Relaxed structures from a DFT study of gaseous MgEt2; name: diethylmagnesium

They can include metastable forms and fragments. An ion may have rearranged or come apart. Learned potentials proposed many of the starting structures.

The neutral form of MgEt2 (4 C, 10 H and 1 Mg atoms, singlet), relaxed in ωB97X-D3(BJ):
15
pbc="F F F"
Mg -0.026 0.742 0.181
C -1.795 -1.183 1.834
C -1.427 0.304 1.678
H -2.228 -1.602 0.908
H -2.536 -1.363 2.635
H -0.915 -1.805 2.076
H -1.05 0.689 2.645
H -2.348 0.889 1.49
C 1.841 -0.083 -2.142
C 1.375 1.138 -1.326
H 2.317 -0.849 -1.505
H 1.001 -0.582 -2.657
H 2.578 0.176 -2.924
H 2.258 1.633 -0.876
H 0.957 1.897 -2.015

The cation of MgEt2 (4 C, 10 H and 1 Mg atoms, charge +1, doublet), relaxed in ωB97X-D3(BJ):
15
pbc="F F F"
Mg -0.015 0 -0.007
C 2.778 -0.458 1.229
C 2.09 -0.747 -0.071
H 2.323 -0.976 2.087
H 2.866 0.618 1.446
H 3.817 -0.843 1.151
H 1.857 -1.799 -0.298
H 2.412 -0.171 -0.954
C -2.783 0.465 -1.224
C -2.014 0.713 0.063
H -3.809 0.861 -1.115
H -2.339 0.977 -2.092
H -2.882 -0.606 -1.462
H -1.877 1.78 0.307
H -2.424 0.186 0.94

The anion of MgEt2 (4 C, 10 H and 1 Mg atoms, charge -1, doublet), relaxed in ωB97X-D3(BJ):
15
pbc="F F F"
Mg -0.582 -1.19 -0.321
C -1.116 0.682 2.076
C -1.658 -0.621 1.462
H -0.051 0.585 2.36
H -1.653 1.025 2.987
H -1.157 1.52 1.355
H -2.736 -0.499 1.224
H -1.626 -1.432 2.218
C 1.732 -0.295 -2.392
C 0.939 0.102 -1.139
H 2.276 -1.245 -2.242
H 1.064 -0.467 -3.256
H 2.486 0.455 -2.717
H 1.644 0.301 -0.302
H 0.437 1.079 -1.314

The neutral form of MgEt (2 C, 5 H and 1 Mg atoms, doublet), relaxed in ωB97X-D3(BJ):
8
pbc="F F F"
Mg -0.768 -0.936 2.095
C 0.124 -0.247 -0.776
C -0.042 0.398 0.607
H -0.824 -0.641 -1.157
H 0.828 -1.086 -0.751
H 0.499 0.459 -1.527
H -0.733 1.248 0.552
H 0.915 0.804 0.957

The cation of MgEt (2 C, 5 H and 1 Mg atoms, charge +1, singlet), relaxed in ωB97X-D3(BJ):
8
pbc="F F F"
Mg -0.745 -0.956 2.032
C 0.126 -0.238 -0.788
C -0.041 0.383 0.594
H -0.815 -0.608 -1.199
H 0.852 -1.054 -0.796
H 0.498 0.529 -1.476
H -0.773 1.194 0.615
H 0.898 0.749 1.018

The anion of MgEt (2 C, 5 H and 1 Mg atoms, charge -1, singlet), relaxed in ωB97X-D3(BJ):
8
pbc="F F F"
Mg -0.767 -0.985 2.148
C 0.125 -0.233 -0.779
C -0.04 0.405 0.608
H -0.826 -0.647 -1.142
H 0.828 -1.076 -0.748
H 0.489 0.447 -1.567
H -0.734 1.26 0.542
H 0.924 0.83 0.937
